Relaxed surfaces of P4Li24Zn7Mg (P3m1)

Miller indices refer to the conventional cell with roughly a = 8.6 Å, c = 8.0 Å. A slab's termination, or an adsorbate's site, needn't be the most stable one. Unless it was free, the lattice is the bulk crystal's, which may come from another functional.

A (0001) slab (48 Li, 2 Mg, 8 P and 14 Zn atoms), relaxed in r2SCAN with the first 32 atoms held:
72
Lattice="8.6093 0 0 -4.3046 7.4559 0 0 0 30.2412" pbc="T T F"
Zn 0 2.373 12.394
Zn -2.25 6.269 12.394
Zn 2.25 6.269 12.394
Zn 4.305 2.485 12.49
Zn 2.162 1.248 12.883
Zn 6.447 1.248 12.883
Mg 0 4.971 12.894
Zn 4.305 4.959 12.883
Li 0 0 13.983
Li 4.305 0.107 14.044
Li 2.245 3.674 14.044
Li 6.364 3.674 14.044
Li 0 2.487 15.059
Li -2.151 6.212 15.059
Li 2.151 6.212 15.059
Li 4.305 2.485 15.183
Li 2.142 1.236 15.742
Li 6.468 1.236 15.742
Li 4.305 4.983 15.742
Li 0 4.971 15.791
P 0 0 16.656
P 4.305 0.009 16.674
P 2.16 3.723 16.674
P 6.449 3.723 16.674
Li 0 2.49 17.601
Li -2.148 6.211 17.601
Li 2.148 6.211 17.601
Li 4.305 2.485 17.665
Li 0 4.971 18.172
Li 2.135 1.232 18.265
Li 6.475 1.232 18.265
Li 4.305 4.991 18.265
Li 0 4.971 7.507
Li 4.305 2.485 7.555
Li 1.985 1.146 7.657
Li 6.624 1.146 7.657
Li 4.305 5.164 7.657
P 4.305 0.093 8.608
P 2.233 3.682 8.608
P 6.377 3.682 8.608
P 0 0 8.746
Li 0 2.514 9.01
Li -2.127 6.199 9.01
Li 2.127 6.199 9.01
Li 4.305 2.485 9.812
Li 0 4.971 9.985
Li 2.052 1.185 10.114
Li 6.558 1.185 10.114
Li 4.305 5.087 10.114
Li 0 0 11.239
Li 4.305 0.014 11.206
Li 2.164 3.721 11.206
Li 6.445 3.721 11.206
Li 0 0 19.182
Li -2.148 3.73 19.359
Li 2.148 3.73 19.359
Li 0 7.451 19.359
Zn 0 2.41 20.386
Zn 4.305 2.485 20.392
Zn -2.218 6.251 20.386
Zn 2.218 6.251 20.386
Zn 2.15 1.241 20.835
Zn 6.46 1.241 20.835
Zn 4.305 4.974 20.835
Mg 0 4.971 21.248
Li 0 0 21.631
Li 4.305 0.444 22.037
Li 2.537 3.506 22.037
Li 6.073 3.506 22.037
Li 0 2.374 22.964
Li -2.248 6.269 22.964
Li 2.248 6.269 22.964

A (0001) slab (48 Li, 2 Mg, 8 P and 14 Zn atoms), relaxed in r2SCAN with the first 32 atoms held:
72
Lattice="8.6093 0 0 -4.3046 7.4559 0 0 0 29.8578" pbc="T T F"
Li 0 2.487 12.069
Li -2.151 6.212 12.069
Li 2.151 6.212 12.069
Li 4.305 2.485 12.193
Li 2.142 1.236 12.752
Li 6.468 1.236 12.752
Li 0 4.971 12.801
Li 4.305 4.983 12.752
P 0 0 13.666
P 4.305 0.009 13.684
P 2.16 3.723 13.684
P 6.449 3.723 13.684
Li 0 2.49 14.611
Li -2.148 6.211 14.611
Li 2.148 6.211 14.611
Li 4.305 2.485 14.675
Li 0 4.971 15.183
Li 2.135 1.232 15.275
Li 6.475 1.232 15.275
Li 4.305 4.991 15.275
Li 0 0 16.292
Li 4.305 0.036 16.336
Li 2.183 3.71 16.336
Li 6.426 3.71 16.336
Zn 0 2.373 17.427
Zn -2.25 6.269 17.427
Zn 2.25 6.269 17.427
Zn 4.305 2.485 17.523
Zn 2.162 1.248 17.916
Zn 6.447 1.248 17.916
Mg 0 4.971 17.926
Zn 4.305 4.959 17.916
Li 1.771 1.023 7.231
Li 6.838 1.023 7.231
Li 0 4.971 7.181
Li 4.305 5.41 7.231
Li 4.305 0.168 8.498
Li 2.298 3.644 8.498
Li 6.311 3.644 8.498
Li 0 0 8.77
Zn 0 2.414 9.271
Zn -2.214 6.249 9.271
Zn 2.214 6.249 9.271
Zn 4.305 2.485 9.662
Zn 2.153 1.243 9.888
Zn 6.456 1.243 9.888
Mg 0 4.971 9.903
Zn 4.305 4.97 9.888
Li 0 0 11.119
Li 4.305 0.103 11.099
Li 2.242 3.676 11.099
Li 6.368 3.676 11.099
Li 0 0 19.18
Li 4.305 0.138 19.22
Li 2.272 3.659 19.22
Li 6.337 3.659 19.22
Li 0 2.497 20.317
Li -2.142 6.207 20.317
Li 2.142 6.207 20.317
Li 4.305 2.485 20.435
Li 2.147 1.24 21.473
Li 6.462 1.24 21.473
Li 0 4.971 21.533
Li 4.305 4.976 21.473
P 0 0 21.677
P 4.305 0.002 21.697
P 2.154 3.727 21.697
P 6.455 3.727 21.697
Li 0 2.463 22.779
Li 4.305 2.485 22.844
Li -2.172 6.224 22.779
Li 2.172 6.224 22.779

A (02-21) slab (96 Li, 4 Mg, 16 P and 28 Zn atoms), relaxed in r2SCAN with the first 56 atoms held:
144
Lattice="8.6093 0 0 -4.3046 17.6928 0 0 0 27.71" pbc="T T F"
Li 2.156 8.645 11.425
Li 6.453 8.645 11.425
Li 4.305 17.488 11.431
Li 0 17.549 11.454
Zn 2.162 3.316 11.698
Zn 6.447 3.316 11.698
Zn 0 12.17 11.682
Mg 4.305 12.174 11.697
P 0 7.263 12.156
P 4.305 7.276 12.172
P -2.144 16.128 12.159
P 2.144 16.128 12.159
Zn 0 2.398 12.511
Zn 4.305 2.438 12.654
Zn -2.055 11.174 12.664
Zn 2.055 11.174 12.664
Li 2.142 5.914 12.892
Li 6.468 5.914 12.892
Li 0 14.752 12.909
Li 4.305 14.802 12.918
Li 2.183 0.846 13.265
Li 6.426 0.846 13.265
Li 0 9.644 13.262
Li 4.305 9.67 13.313
Li 0 4.767 13.738
Li -2.154 13.614 13.736
Li 2.154 13.614 13.736
Li 4.305 4.88 13.789
Li 4.305 16.961 13.922
Li 2.135 8.203 13.951
Li 6.475 8.203 13.951
Li 0 17.036 13.979
Li 2.245 3.346 14.387
Li 6.364 3.346 14.387
Li 0 12.115 14.41
Li 4.305 12.125 14.533
Li 0 7.071 14.812
Li 4.305 7.131 14.835
Li -2.156 15.92 14.805
Li 2.156 15.92 14.805
Mg 0 1.757 15.078
Zn 4.305 1.752 15.063
Zn -2.162 10.592 15.079
Zn 2.162 10.592 15.079
P 2.16 5.711 15.54
P 6.449 5.711 15.54
P 0 14.539 15.536
P 4.305 14.551 15.552
Zn 0 9.674 15.892
Zn 2.25 0.756 16.045
Zn 6.36 0.756 16.045
Zn 4.305 9.713 16.035
Li 4.305 4.335 16.289
Li 0 4.384 16.299
Li -2.142 13.189 16.273
Li 2.142 13.189 16.273
Li 6.755 6.54 7.541
Li 4.199 15.227 7.541
Li 2.189 17.259 7.539
Li 5.009 2.027 7.629
Li -0.522 2.275 7.563
Li 1.829 6.542 7.567
Li -0.014 8.793 7.594
Li 1.665 11.227 7.576
Li -1.712 11.27 7.574
Li 0.162 15.153 7.585
Li 4.297 7.814 7.947
Mg 4.29 4.798 7.962
Li 2.225 1.61 8.076
Li -2.121 16.593 8.05
Li 4.288 10.404 8.166
Zn -0.029 4.834 8.349
Zn 2.189 13.729 8.376
Zn -2.113 13.833 8.388
P 0.038 0.014 8.721
P 2.165 8.901 8.75
P 6.429 8.899 8.745
P 0.018 17.661 8.771
Zn 4.362 12.862 9.02
Zn 6.48 3.889 9.224
Zn 0.009 12.827 9.206
Zn 2.102 4.053 9.266
Li 0.017 7.302 9.67
Li 2.173 16.157 9.708
Li 6.487 1.052 10.004
Li 0.171 2.386 9.977
Li 4.151 2.395 10.022
Li -2.225 11.226 10.007
Li 2.233 11.254 10.011
Li 2.72 6.614 10.11
Li 5.932 6.578 10.1
Li 0.006 9.886 10.099
Li 4.85 15.417 10.121
Li -0.491 15.494 10.13
Li 2.143 0.352 10.337
Li 4.307 9.151 10.343
Li -0.017 4.948 11.044
Li 2.011 13.849 11.039
Li 4.313 4.791 11.121
Li -2.02 13.7 11.096
Li 2.158 8.098 16.613
Li 6.453 8.096 16.617
Li 0.002 16.89 16.589
Li 4.304 16.96 16.601
Li 2.148 3.237 17.144
Li 6.46 3.235 17.146
Li 0 12.1 17.194
Li 0.005 6.568 17.39
Li 4.303 6.59 17.42
Li -2.14 15.486 17.368
Li 2.141 15.485 17.369
Li -2.105 10.588 17.63
Li 2.106 10.588 17.631
Li 4.304 1.713 17.677
Li 4.305 11.872 17.758
Li 0 1.759 17.981
Li 4.306 14.303 17.975
Li 2.156 5.46 18.334
Li 6.456 5.463 18.325
Li -0.001 14.342 18.282
Zn 4.307 9.138 18.515
Zn 2.106 0.249 18.653
Zn 6.502 0.249 18.658
P 0.001 4.182 18.743
P 4.305 4.021 18.834
P 2.172 13.005 18.848
Mg 0 9.144 18.883
P -2.171 13.004 18.85
Zn 4.303 16.653 19.173
Zn 0 16.925 19.156
Zn 2.334 7.99 19.32
Zn 6.276 7.989 19.327
Li 2.031 3.177 19.701
Li 6.579 3.186 19.702
Li 0.001 12.203 19.85
Li -2.076 15.324 20.027
Li 2.075 15.322 20.029
Li 4.308 6.192 20.136
Li -0.005 6.306 20.103
Li -2.571 10.711 20.085
Li 2.574 10.711 20.083
Li 4.31 1.679 20.15
Li 4.305 13.388 20.166
Li -0.006 0.93 20.657

A (20-21) slab (96 Li, 4 Mg, 16 P and 28 Zn atoms), relaxed in r2SCAN with the first 54 atoms held:
144
Lattice="8.6093 0 0 4.3046 17.6928 0 0 0 27.843" pbc="T T F"
Li 2.06 3.301 11.342
Li 6.55 3.301 11.342
Zn 6.554 10.174 11.674
Zn 10.664 10.174 11.674
Zn 4.305 1.256 11.827
Zn 8.609 1.391 11.766
Li 4.305 7.591 11.907
Li 8.609 7.684 11.927
Li 6.475 16.517 11.955
Li 10.744 16.517 11.955
P 2.144 5.707 12.406
P 6.465 5.707 12.406
P 8.609 14.539 12.394
P 4.305 14.559 12.393
Li 4.305 3.721 12.847
Li 6.456 12.566 12.849
Li 10.763 12.566 12.849
Li 8.609 3.833 12.9
Zn 2.143 1.226 13.053
Zn 6.467 1.226 13.053
Mg 4.305 10.08 13.063
Zn 8.609 10.066 13.069
Li 2.121 8.106 13.536
Li 6.488 8.106 13.536
Li 8.609 16.92 13.501
Li 4.305 16.976 13.487
Li 4.305 6.027 13.915
Li 8.609 6.084 13.947
Li 6.453 14.871 13.922
Li 10.766 14.871 13.922
Li 2.163 3.814 14.269
Li 6.446 3.814 14.269
Li 4.305 12.707 14.284
Li 8.609 12.668 14.252
Li 4.305 1.697 14.649
Li 8.609 1.798 14.578
Li 6.55 10.577 14.723
Li 10.669 10.577 14.723
Zn 8.609 8.666 15.147
Zn 6.554 17.449 15.055
Zn 10.664 17.449 15.055
Zn 4.305 8.532 15.208
Li 2.17 6.1 15.335
Li 6.439 6.1 15.335
Li 4.305 14.867 15.287
Li 8.609 14.959 15.308
P 4.305 4.121 15.775
P 8.609 4.142 15.774
P 6.465 12.982 15.787
P 10.753 12.982 15.787
Li 2.151 2.149 16.23
Li 6.458 2.149 16.23
Li 4.305 10.996 16.228
Li 8.609 11.108 16.281
Li 6.386 11.643 6.676
Li 8.489 2.632 6.826
Li 10.823 11.289 6.817
Li 2.61 0.624 7.713
Li 6.038 0.705 7.747
Li 8.613 15.798 7.66
Li 4.082 5.025 7.777
Li 4.85 9.275 7.802
Li 8.022 9.28 7.809
Li 8.883 5.217 7.921
Li 10.577 13.774 8.03
Li 2.147 8.229 8.198
Li 6.662 13.81 8.169
Li 4.317 14.933 8.198
Li 6.454 6.383 8.286
Zn 4.306 12.095 8.335
Zn 1.988 3.196 8.427
Zn 6.558 3.592 8.439
Zn 8.606 12.003 8.365
Li 4.326 17.632 8.492
P 6.452 16.145 9.002
P 10.779 16.145 8.974
P 4.238 7.276 9.099
P 8.672 7.315 9.141
Mg 4.318 2.53 9.396
Zn 6.433 11.245 9.362
Zn 8.519 2.475 9.455
Zn 10.781 11.384 9.457
Li 2.278 5.616 9.727
Li 8.667 14.619 9.935
Li 8.607 17.113 9.981
Li 4.2 9.662 10.126
Li 8.693 9.665 10.114
Li 2.017 0.82 10.227
Li 6.577 0.814 10.246
Li 6.449 7.815 10.347
Li 4.856 5.348 10.538
Li 4.308 16.25 10.54
Li 8.269 5.369 10.64
Li 2.153 7.751 10.649
Li 11.106 14.167 10.673
Li 6.206 14.207 10.753
Li 4.344 12.203 11.072
Li 8.594 12.171 11.176
Zn 6.469 8.426 16.427
Zn 2.116 8.495 16.448
Zn 8.614 17.288 16.481
Mg 4.309 17.421 16.553
Li 4.287 6.42 16.896
Li 8.582 6.512 16.948
Li 6.492 15.356 16.915
Li 10.761 15.419 16.891
Li 1.926 4.51 17.414
Li 6.645 4.505 17.412
Li 4.073 13.33 17.493
Li 4.316 2.034 17.567
Li 8.601 2.511 17.604
Li 9.168 13.429 17.613
Li 10.787 11.163 17.666
Li 6.456 10.622 17.908
Li 4.204 8.995 17.97
Li 8.597 9.077 18.139
Li 6.698 13.069 18.265
Li 2.325 0.21 18.397
Li 6.309 0.188 18.469
Li 4.274 4.173 18.454
Zn 2.102 7.149 18.556
Zn 6.369 7.16 18.558
Zn 8.615 15.998 18.632
Zn 4.315 15.975 18.765
P 2.137 2.624 19.047
P 6.447 2.618 19.057
P 8.692 11.457 19.09
P 4.377 11.268 19.23
Zn 4.218 6.71 19.598
Zn 10.769 15.199 19.598
Li 8.663 1.106 19.716
Li 8.576 3.827 19.671
Zn 6.476 15.445 19.745
Li 10.732 9.637 19.833
Li 10.83 12.423 19.936
Li 4.279 1.681 20.107
Mg 8.532 6.863 20.088
Li 2.4 4.836 20.238
Li 6.123 4.855 20.24
Li 4.601 13.565 20.15
Li 5.242 9.051 20.271
Li 8.516 13.804 20.263
Li 6.656 11.498 20.405
Li 4.128 16.076 21.325

A (10-10) slab (48 Li, 2 Mg, 8 P and 14 Zn atoms), relaxed in r2SCAN with the first 30 atoms held:
72
Lattice="8.0226 0 0 0 8.6093 0 0 0 29.2902" pbc="T T F"
Zn 4.237 2.143 12.181
Li 1.595 2.17 12.197
Li 7.096 2.163 12.193
Li 1.595 6.439 12.197
Li 7.096 6.446 12.193
Zn 4.237 6.467 12.181
Li 5.397 0 13.323
P 0.004 0 13.42
Li 2.657 0 13.393
Li 2.612 4.305 13.429
Li 5.336 4.305 13.429
P 8.009 4.305 13.429
Zn 3.747 2.25 14.616
Zn 3.747 6.36 14.616
Li 0.931 2.148 14.674
Li 6.412 2.151 14.673
Li 0.931 6.461 14.674
Li 6.412 6.458 14.673
Li 1.503 0 15.915
Mg 4.247 0 15.915
Li 7.144 0 15.915
Li 1.595 4.305 15.894
Zn 4.237 4.305 15.926
Li 7.096 4.305 15.902
P 0.004 2.16 17.162
Li 2.657 2.183 17.175
Li 5.397 2.245 17.211
P 0.004 6.449 17.162
Li 2.657 6.426 17.175
Li 5.397 6.364 17.211
Li 4.243 7.253 6.509
Zn 3.829 1.748 7.244
Li 6.506 2.363 7.575
Li 1.433 2.994 7.742
Li 7.248 5.45 7.936
Mg 4.213 4.316 8.124
Li 1.609 0.082 8.369
Li 6.975 8.439 8.559
Zn 4.327 8.526 8.638
Li 2.639 6.475 9.564
P 0.072 2.022 9.661
Li 2.759 2.093 9.805
Li 5.462 6.467 9.794
Li 5.458 2.08 9.864
P 0.068 6.596 9.877
Li 1.227 4.326 10.383
Li 6.778 4.295 10.636
Zn 3.978 4.311 10.925
Li 1.082 8.604 10.944
Zn 3.893 8.595 11.007
Li 6.669 8.582 11.009
Li 0.984 4.234 18.349
Li 0.983 0.078 18.361
Zn 3.867 4.272 18.431
Zn 3.824 0.055 18.565
Li 6.57 8.158 18.647
Li 6.611 4.735 18.682
Li 6.85 2.136 19.495
Zn 4.168 6.448 19.565
Li 0.965 6.466 19.579
Li 1.267 2.154 19.697
Zn 4 2.182 19.72
P 7.973 0.005 20.782
P 7.99 4.309 20.781
Li 2.432 0.033 20.927
Li 2.463 4.297 20.858
Li 6.621 6.465 20.936
Li 5.422 0.262 21.043
Li 5.427 4.065 21.035
Zn 3.787 6.464 21.903
Li 7.976 2.16 22.019
Li 0.93 6.44 22.148
